Relaxed structures from a DFT study of randomly placed Al vacancies in Al2Ca (Fd-3m); 5.9 per 100 lattice sites, or 9% of the Al sites

They can include metastable forms, forms that only their symmetry keeps from distorting, and reference structures, such as a clean host or a free molecule. Many lattices were held, and may come from another functional. Learned potentials proposed many of the starting structures, and made any amorphous part.

A periodic cell (124 Al and 68 Ca atoms), relaxed in PBEsol with the lattice free:
192
Lattice="3.9481 -11.8915 7.9326 -11.901 -7.9394 -3.9557 7.9491 -7.9276 -15.8917" pbc="T T T"
Al -2.897 -14.888 -18.871
Al -0.956 -14.887 -16.895
Al 2.983 -10.905 -16.882
Ca -3.955 -15.862 -15.88
Ca 0.008 -11.91 -15.891
Al -2.956 -18.842 -14.885
Al -1.001 -16.804 -14.882
Al 0.951 -14.853 -14.89
Al 2.975 -12.879 -14.905
Al -4.987 -12.828 -14.859
Al 4.958 -10.892 -14.897
Al 6.957 -8.925 -14.897
Ca -1.971 -21.815 -13.897
Ca 1.99 -17.848 -13.896
Ca 5.953 -13.878 -13.909
Ca -2.017 -13.84 -13.877
Ca 1.989 -9.911 -13.903
Al 1.001 -20.824 -12.896
Al -0.973 -18.836 -12.928
Al 4.967 -16.86 -12.914
Al -2.967 -16.83 -12.919
Al -4.969 -14.892 -12.908
Al 2.983 -14.871 -12.919
Al -6.942 -12.88 -12.919
Al 0.983 -12.871 -12.921
Al 8.935 -12.882 -12.912
Al -1.034 -10.908 -12.908
Al 6.942 -10.891 -12.904
Al 4.981 -8.918 -12.869
Ca 0.019 -23.796 -11.908
Ca -3.95 -19.824 -11.906
Ca 3.973 -19.83 -11.91
Ca 7.954 -15.867 -11.927
Ca 0.006 -15.849 -11.934
Ca -4.013 -11.926 -11.888
Ca 3.972 -11.87 -11.924
Al 2.994 -24.794 -10.928
Al 4.905 -22.788 -10.891
Al -0.984 -20.805 -10.912
Al 0.998 -18.832 -10.909
Al -4.943 -16.863 -10.905
Al 2.987 -16.853 -10.929
Al -2.981 -14.864 -10.925
Al 4.964 -14.849 -10.94
Al -1.001 -12.88 -10.935
Al 6.954 -12.883 -10.933
Al -6.967 -10.9 -10.884
Al 0.987 -10.889 -10.929
Al 3.005 -8.916 -10.918
Al 4.976 -6.97 -10.924
Ca -1.949 -17.804 -9.961
Ca -2.01 -9.938 -9.966
Ca 1.958 -21.765 -9.889
Ca 5.957 -17.784 -9.926
Ca -5.966 -13.889 -9.908
Ca 1.986 -13.862 -9.944
Ca 5.978 -9.93 -9.916
Al 4.97 -20.765 -8.957
Al 4.96 -12.871 -8.952
Al 0.959 -8.917 -8.955
Al -1.031 -22.785 -8.89
Al -2.954 -20.767 -8.945
Al -4.909 -18.815 -8.947
Al 3.015 -18.792 -8.939
Al 10.909 -18.824 -8.94
Al 0.983 -16.85 -8.938
Al 8.932 -16.849 -8.942
Al -0.978 -14.854 -8.943
Al 6.942 -14.865 -8.94
Al -2.981 -12.895 -8.935
Al -4.971 -10.934 -8.914
Al 2.99 -10.894 -8.949
Al -1.019 -6.994 -8.935
Ca 7.921 -19.81 -7.96
Ca 3.939 -15.824 -7.968
Ca 3.972 -7.924 -7.955
Ca -0.028 -19.826 -7.935
Ca -3.97 -15.87 -7.932
Ca -7.914 -11.865 -7.898
Ca 0.005 -11.88 -7.95
Ca -3.956 -7.991 -7.944
Al -2.972 -18.823 -6.981
Al 4.945 -18.806 -6.977
Al 6.891 -16.823 -6.963
Al 0.993 -14.863 -6.959
Al 8.94 -14.879 -6.969
Al 2.993 -12.875 -6.955
Al -2.963 -10.913 -6.96
Al -1.006 -8.94 -6.989
Al 0.926 -22.792 -6.906
Al -1.005 -16.859 -6.946
Al -6.972 -14.869 -6.934
Al -4.952 -12.91 -6.929
Al 4.959 -10.894 -6.949
Al 2.982 -4.934 -6.909
Ca -5.953 -17.846 -5.992
Ca 1.991 -17.83 -5.969
Ca 9.918 -17.834 -5.975
Ca -1.948 -13.86 -5.988
Ca 5.987 -13.85 -6.01
Ca 1.989 -9.915 -5.955
Ca -2.002 -5.953 -5.957
Ca -2.035 -21.776 -5.936
Ca -5.936 -9.916 -5.944
Al 0.946 -20.864 -4.973
Al -0.999 -18.825 -4.955
Al -2.979 -16.828 -4.963
Al 4.96 -16.799 -4.988
Al -4.922 -14.885 -4.972
Al 3.03 -14.85 -4.999
Al 1.008 -12.896 -4.97
Al -0.976 -10.885 -4.957
Al -2.982 -8.931 -4.953
Al 4.943 -8.93 -4.97
Al -4.963 -6.953 -4.996
Al 2.974 -6.878 -4.962
Al -6.935 -12.896 -4.942
Al -8.971 -10.932 -4.929
Al -10.92 -8.988 -4.924
Al 1.027 -4.923 -4.946
Ca 3.956 -19.826 -3.959
Ca -0.008 -15.863 -3.974
Ca 7.929 -15.86 -3.994
Ca -3.937 -11.955 -3.986
Ca 3.968 -11.904 -3.971
Ca -7.918 -7.98 -4.005
Ca -0.004 -7.931 -3.951
Ca -3.989 -19.823 -3.942
Al -1.011 -20.79 -2.982
Al 0.99 -18.845 -2.955
Al -2.955 -14.871 -3.01
Al 4.967 -14.859 -2.995
Al -8.934 -12.887 -2.969
Al -0.984 -12.903 -2.987
Al -6.896 -10.931 -2.989
Al 0.997 -10.916 -2.973
Al -4.966 -8.977 -2.982
Al 2.99 -8.919 -2.973
Al -2.992 -6.938 -2.969
Al -1.003 -4.95 -2.965
Al 0.96 -2.988 -2.929
Ca -1.952 -17.816 -2
Ca 5.949 -17.829 -2.007
Ca -5.945 -13.894 -1.974
Ca 1.964 -13.905 -2.008
Ca -9.923 -9.92 -1.98
Ca -1.994 -9.924 -1.981
Ca -5.957 -5.949 -1.973
Ca 1.974 -5.947 -1.987
Al -2.969 -20.765 -1.024
Al 0.995 -16.898 -0.977
Al -8.916 -14.888 -0.995
Al -1.002 -14.871 -0.984
Al 6.878 -14.892 -0.985
Al -2.98 -12.905 -0.977
Al 4.908 -12.947 -1.001
Al -4.943 -10.934 -1.022
Al 2.976 -10.947 -0.993
Al 0.995 -8.936 -0.982
Al -1.006 -6.952 -0.995
Al -2.993 -4.964 -0.997
Al -4.971 -18.83 -0.91
Al -6.92 -16.901 -0.932
Ca -3.957 -15.867 0.031
Ca 3.96 -15.92 -0.011
Ca -7.933 -11.919 0.007
Ca 0.014 -11.908 -0.007
Ca -3.975 -7.936 -0.013
Ca 3.96 -7.928 0.002
Ca -0.036 -4.002 0.034
Al -2.954 -18.829 0.948
Al 1.027 -14.898 0.947
Al 2.972 -12.941 0.948
Al -0.978 -16.898 0.957
Al -6.932 -14.889 1.001
Al -4.96 -12.907 1.002
Al -2.981 -10.908 0.992
Al -0.988 -8.935 0.987
Al 0.992 -6.955 0.996
Ca -5.976 -17.848 2.006
Ca -1.999 -13.874 1.997
Ca 5.912 -13.879 1.967
Ca 1.983 -9.911 1.984
Al 2.963 -14.883 2.932
Al -4.992 -14.869 3.049
Al -1.008 -10.9 3.017
Ca -0.026 -15.879 3.971
Ca 3.932 -11.912 3.978
Al -1.016 -12.852 4.969
Al 0.941 -10.893 4.982
Al 2.986 -8.948 4.954
Ca 1.956 -13.88 5.964

A periodic cell (124 Al and 68 Ca atoms), relaxed in PBEsol with the lattice free:
192
Lattice="7.9422 -11.8947 3.9748 -15.8674 -3.9595 3.9573 -0.0101 -7.9309 -15.8817" pbc="T T T"
Al -0.953 -8.949 -14.874
Ca -5.929 -9.938 -13.866
Al 2.974 -14.89 -12.928
Al 0.973 -12.902 -12.919
Al -8.929 -10.893 -12.914
Al -0.965 -10.88 -12.905
Al -2.928 -8.916 -12.901
Ca -0.021 -15.869 -11.922
Ca -11.913 -11.892 -11.927
Ca -3.961 -11.901 -11.912
Ca 0.019 -7.912 -11.897
Al 1.01 -18.892 -10.889
Al -4.962 -16.861 -10.92
Al 2.972 -16.866 -10.917
Al -10.889 -14.908 -10.904
Al -2.98 -14.882 -10.921
Al 4.949 -14.885 -10.913
Al -8.928 -12.883 -10.937
Al -0.999 -12.897 -10.931
Al -6.947 -10.904 -10.922
Al 0.986 -10.911 -10.919
Al -4.961 -8.922 -10.927
Al -2.972 -6.941 -10.93
Ca 1.951 -13.912 -9.952
Ca -9.897 -17.88 -9.91
Ca -1.989 -17.85 -9.93
Ca 5.954 -17.869 -9.925
Ca -13.858 -13.91 -9.905
Ca -5.952 -13.878 -9.928
Ca -9.923 -9.922 -9.933
Ca -1.984 -9.915 -9.93
Al -4.966 -18.882 -8.956
Al -12.899 -10.909 -8.952
Al 2.952 -10.94 -8.952
Al -3.019 -20.827 -8.949
Al 2.97 -18.857 -8.941
Al -6.93 -16.851 -8.934
Al 0.982 -16.855 -8.939
Al -8.928 -14.879 -8.941
Al -1.007 -14.886 -8.942
Al -10.903 -12.882 -8.94
Al -2.981 -12.889 -8.942
Al -4.959 -10.901 -8.932
Al -6.953 -8.919 -8.941
Al 0.994 -8.917 -8.921
Al -0.991 -6.924 -8.932
Ca -7.925 -19.83 -7.95
Ca -11.898 -15.865 -7.953
Ca 3.966 -15.86 -7.955
Ca -3.97 -7.919 -7.95
Ca 0.004 -19.826 -7.944
Ca -3.969 -15.853 -7.944
Ca -7.938 -11.894 -7.946
Ca -0.007 -11.894 -7.938
Al -4.983 -20.845 -7.003
Al -8.922 -16.854 -6.955
Al 6.939 -16.849 -6.958
Al -6.948 -14.868 -6.956
Al -12.885 -12.878 -6.952
Al 2.953 -12.896 -6.996
Al -10.912 -10.901 -6.955
Al -8.936 -8.916 -6.962
Al -6.956 -6.917 -6.965
Al 0.962 -6.888 -6.965
Al -6.912 -22.867 -6.943
Al -0.979 -16.825 -6.908
Al 0.993 -14.863 -6.941
Al -4.958 -12.884 -6.945
Al -2.98 -10.894 -6.944
Al -0.994 -8.914 -6.947
Ca -5.95 -17.84 -5.967
Ca 1.979 -17.839 -5.96
Ca -9.922 -13.878 -5.966
Ca -1.985 -13.869 -5.953
Ca 5.946 -13.871 -5.976
Ca -13.884 -9.903 -5.962
Ca -5.959 -9.91 -5.96
Ca 1.971 -9.898 -5.959
Ca -1.982 -5.932 -5.962
Al -6.934 -20.811 -4.985
Al -8.92 -18.834 -4.984
Al -0.984 -18.79 -4.955
Al -10.957 -16.86 -4.993
Al -2.933 -16.829 -4.951
Al 4.967 -16.841 -4.968
Al -4.955 -14.86 -4.962
Al 2.988 -14.834 -4.963
Al -6.951 -12.894 -4.966
Al 0.999 -12.863 -4.959
Al -8.935 -10.896 -4.96
Al -0.998 -10.885 -4.959
Al -10.926 -8.918 -4.967
Al -2.972 -8.899 -4.951
Al -4.967 -6.923 -4.968
Al 1.004 -4.977 -4.941
Ca -3.966 -19.816 -3.974
Ca -7.926 -15.854 -3.988
Ca -11.912 -11.879 -3.983
Ca -3.967 -11.878 -3.97
Ca 3.951 -11.857 -3.993
Ca -7.973 -7.893 -4.005
Ca -0.004 -7.926 -3.976
Ca -3.986 -3.95 -3.991
Ca 0.028 -15.821 -3.941
Al -6.939 -18.82 -3.003
Al -4.966 -16.848 -2.976
Al 2.979 -16.839 -2.973
Al -2.973 -14.856 -2.985
Al 4.97 -14.82 -3.03
Al -0.993 -12.863 -2.971
Al -6.978 -10.859 -3.002
Al 0.998 -10.88 -2.978
Al -12.967 -8.89 -2.984
Al -5.017 -8.895 -2.999
Al 3.008 -8.931 -2.964
Al -10.927 -6.941 -2.984
Al -2.951 -6.884 -3.017
Al -0.98 -4.962 -3.001
Al -8.936 -4.945 -2.978
Al -8.92 -12.871 -2.941
Ca -1.987 -17.827 -1.991
Ca -5.946 -13.871 -1.986
Ca 1.995 -13.853 -1.981
Ca -9.925 -9.915 -1.988
Ca -1.983 -9.891 -1.99
Ca -5.967 -5.954 -2.012
Ca -1.979 -1.985 -1.976
Ca 1.999 -5.977 -1.948
Al -4.969 -18.831 -0.996
Al -6.957 -16.842 -1.006
Al 0.998 -16.824 -0.997
Al -8.912 -14.81 -0.964
Al -0.984 -14.842 -0.972
Al -10.876 -12.876 -0.964
Al -6.968 -8.895 -1.047
Al -8.941 -6.943 -1.008
Al -10.913 -4.959 -0.988
Al -4.951 -3.016 -0.991
Al -2.943 -12.889 -0.945
Al 2.96 -10.859 -0.945
Al 0.995 -8.933 -0.945
Ca -7.951 -19.797 -0.056
Ca -3.964 -15.847 0.001
Ca -7.915 -11.857 0.016
Ca 0 -11.874 -0.002
Ca -11.913 -7.915 -0.01
Ca -4.009 -7.895 -0.041
Ca 3.941 -7.919 -0.02
Ca -7.924 -3.97 0
Ca 0.027 -3.954 0.005
Al -8.95 -16.857 0.927
Al -12.953 -4.933 0.942
Al 1.026 -14.871 1.001
Al -6.95 -14.842 0.977
Al -4.892 -12.891 1.018
Al 2.983 -12.853 1.008
Al -10.888 -10.947 0.99
Al -2.985 -10.878 0.964
Al 4.931 -10.901 0.99
Al -8.932 -8.911 0.987
Al -1.022 -8.893 0.957
Al 0.976 -6.97 1.005
Al -14.896 -6.929 0.992
Al -6.94 -6.934 0.979
Al -4.975 -4.95 0.959
Al 3.018 -4.976 0.999
Ca -5.952 -17.841 1.98
Ca -9.902 -13.898 2.001
Ca -1.946 -13.894 2.014
Ca -5.937 -9.909 1.99
Ca 1.987 -9.926 2.033
Ca -9.923 -5.953 1.981
Ca -1.979 -5.971 2.013
Al -3 -8.898 2.91
Al 4.937 -8.927 2.938
Al -14.887 -4.99 2.944
Al -4.958 -14.863 2.967
Al -6.941 -12.881 2.972
Al 1.055 -12.922 3.032
Al -8.945 -10.914 2.985
Al -10.895 -8.934 3.003
Al -4.944 -6.948 2.954
Al -6.924 -4.958 2.965
Ca -7.947 -15.835 3.922
Ca -3.965 -11.889 3.964
Ca 3.983 -11.912 3.966
Ca -7.935 -7.928 3.965
Al -8.962 -12.885 4.942
Al -2.972 -14.865 4.973
Al -0.93 -12.903 4.98
Al -6.925 -10.924 4.968
Ca -5.963 -13.915 5.926

A periodic cell (124 Al and 68 Ca atoms), relaxed in PBEsol with the lattice free:
192
Lattice="0.0008 15.8751 -0.0063 3.973 -3.9623 -15.8713 -15.8605 -3.9679 -3.9586" pbc="T T T"
Al -10.888 1.006 -18.876
Al -8.904 2.967 -18.852
Al -10.959 -6.929 -18.817
Al -8.94 -4.952 -18.848
Ca -9.912 -1.976 -17.851
Ca -5.939 1.979 -17.871
Ca -9.898 5.96 -17.855
Ca -6.008 -5.962 -17.846
Al -3.027 -4.978 -16.863
Al -4.975 -3.009 -16.851
Al -6.915 -0.974 -16.865
Al -8.916 0.994 -16.868
Al -1.004 0.994 -16.854
Al -10.884 2.999 -16.876
Al -6.938 6.966 -16.923
Al -8.918 8.926 -16.87
Al -0.997 8.939 -16.873
Al -10.904 -4.968 -16.84
Al -2.95 3.013 -16.843
Ca -7.924 -3.952 -15.862
Ca -0.002 -3.961 -15.86
Ca -11.917 0.045 -15.901
Ca -3.967 0.02 -15.868
Ca -7.938 3.975 -15.88
Ca -0.001 3.977 -15.883
Ca -11.886 7.946 -15.873
Ca -3.967 7.949 -15.887
Ca 3.935 -0.023 -15.844
Al -12.877 -4.954 -14.865
Al -4.971 -4.96 -14.913
Al -10.906 -2.916 -14.892
Al -8.962 -0.962 -14.879
Al 0.98 1.002 -14.854
Al -12.876 2.995 -14.896
Al 2.983 2.977 -14.901
Al -2.942 4.942 -14.911
Al -10.883 4.968 -14.894
Al -8.893 6.946 -14.879
Al -0.996 6.943 -14.897
Al -6.928 8.941 -14.88
Al 0.989 8.943 -14.89
Al 2.961 10.971 -14.869
Al -0.989 -0.967 -14.829
Al -6.935 0.978 -14.839
Ca -5.95 -1.975 -13.872
Ca -9.881 1.99 -13.897
Ca -1.972 1.973 -13.872
Ca -5.936 5.971 -13.885
Ca 1.991 5.971 -13.909
Ca -9.902 9.921 -13.881
Ca -1.986 9.919 -13.89
Ca 1.938 -1.948 -13.838
Al -0.995 -2.923 -12.876
Al -10.924 -0.96 -12.931
Al -2.942 -0.974 -12.874
Al -12.873 1.008 -12.893
Al -4.998 0.967 -12.875
Al 2.978 1.03 -12.877
Al -6.93 2.946 -12.891
Al 0.994 2.991 -12.898
Al -8.879 4.986 -12.916
Al -0.99 4.957 -12.917
Al -10.891 6.944 -12.897
Al -2.982 6.953 -12.911
Al -12.878 8.949 -12.876
Al -4.948 8.942 -12.884
Al 2.984 8.932 -12.917
Al 0.992 10.927 -12.911
Al -6.912 -4.974 -12.826
Ca -11.892 -3.953 -11.94
Ca -3.968 -3.961 -11.879
Ca -7.953 -0.029 -11.871
Ca 0.021 0.045 -11.852
Ca -11.838 3.956 -11.935
Ca -3.957 3.972 -11.899
Ca -7.909 7.95 -11.917
Ca 0.014 7.955 -11.916
Al -6.928 -3.039 -10.88
Al 0.98 -2.955 -10.893
Al -12.869 -1.01 -10.907
Al -4.974 -0.987 -10.913
Al -10.903 0.992 -10.9
Al -2.97 0.99 -10.906
Al -8.886 2.977 -10.909
Al -1.005 3.003 -10.889
Al -6.913 4.972 -10.908
Al 0.995 4.978 -10.92
Al -12.829 6.912 -10.925
Al -4.925 6.93 -10.915
Al -2.951 8.949 -10.917
Al -10.902 8.992 -10.93
Al -8.914 10.904 -10.893
Al -0.977 10.925 -10.909
Ca -9.861 5.982 -9.955
Ca -9.925 -1.989 -9.896
Ca -1.989 -1.979 -9.911
Ca -13.844 2.018 -9.913
Ca -5.943 1.977 -9.926
Ca 1.986 2.007 -9.904
Ca -1.934 5.984 -9.946
Ca -13.863 9.945 -9.908
Ca -5.901 9.891 -9.878
Ca 2.001 9.931 -9.917
Al -12.875 -2.979 -8.96
Al -10.871 3.029 -8.967
Al -12.829 4.966 -8.972
Al -10.918 10.935 -8.975
Al -4.967 -2.98 -8.911
Al -6.94 -0.997 -8.912
Al 0.997 -0.974 -8.898
Al -8.921 0.993 -8.923
Al -1.008 1.002 -8.894
Al -2.953 3.012 -8.921
Al -4.884 4.982 -8.925
Al -6.886 6.912 -8.872
Al 1.03 6.953 -8.915
Al -0.976 8.946 -8.913
Al -2.973 10.902 -8.909
Ca 0.003 3.977 -7.96
Ca -11.846 7.908 -7.974
Ca -3.94 7.919 -7.977
Ca -11.9 0.003 -7.942
Ca -3.972 -0.007 -7.925
Ca -7.927 3.967 -7.929
Ca -7.934 11.904 -7.943
Ca 0.012 11.916 -7.925
Al -10.884 4.975 -7.002
Al -2.927 4.987 -6.953
Al -0.99 6.961 -6.964
Al -12.864 10.85 -6.975
Al -10.915 -2.98 -6.946
Al -8.925 -0.992 -6.928
Al -1.002 -0.989 -6.931
Al -14.885 0.972 -6.935
Al -6.953 0.975 -6.885
Al 1.021 0.999 -6.934
Al -8.861 6.914 -6.928
Al -14.858 8.936 -6.942
Al -6.897 8.874 -6.937
Al 1.056 8.916 -6.949
Al -4.939 10.873 -6.935
Al -2.976 12.902 -6.939
Ca -9.898 1.98 -5.954
Ca -13.871 5.961 -5.96
Ca -13.88 -1.98 -5.943
Ca -5.956 -1.974 -5.938
Ca -1.987 1.975 -5.933
Ca -5.891 5.923 -5.916
Ca -9.923 9.917 -5.95
Ca -1.983 9.919 -5.945
Al -10.919 -0.996 -4.953
Al -12.943 0.956 -4.956
Al -14.907 2.932 -4.958
Al -8.911 4.967 -4.962
Al -10.899 6.935 -4.973
Al -2.963 6.946 -4.989
Al -12.855 8.906 -5.019
Al -4.934 8.883 -5.016
Al -8.965 -2.979 -4.916
Al -2.968 -0.988 -4.934
Al -4.996 0.976 -4.933
Al -6.95 2.925 -4.939
Al -0.995 12.924 -4.904
Ca -0.007 -0.007 -3.966
Ca -11.905 3.966 -3.98
Ca -7.925 7.924 -3.98
Ca 0.015 7.927 -3.97
Ca -11.928 11.912 -4.009
Ca -3.946 11.909 -3.974
Ca -7.969 -0.036 -3.924
Ca -3.961 3.958 -3.946
Al -4.983 -0.99 -2.971
Al -10.91 0.987 -2.977
Al -2.98 1.003 -2.974
Al -8.931 2.972 -2.982
Al -6.943 4.961 -2.971
Al -4.956 6.957 -2.966
Al -2.961 8.926 -2.993
Al -10.913 8.96 -2.991
Al -8.962 10.944 -2.985
Al -0.989 10.967 -2.965
Al -6.994 12.905 -2.964
Al -0.974 2.986 -2.915
Ca -5.962 1.984 -1.988
Ca -1.983 5.969 -1.97
Ca -5.937 9.933 -2.013
Ca -2.025 13.925 -1.959
Al -2.983 2.986 -0.982
Al -0.978 8.934 -1.01
Al -2.974 10.932 -1.016
Al -1.022 1.015 -0.939
Ca 0.005 11.904 -0.024
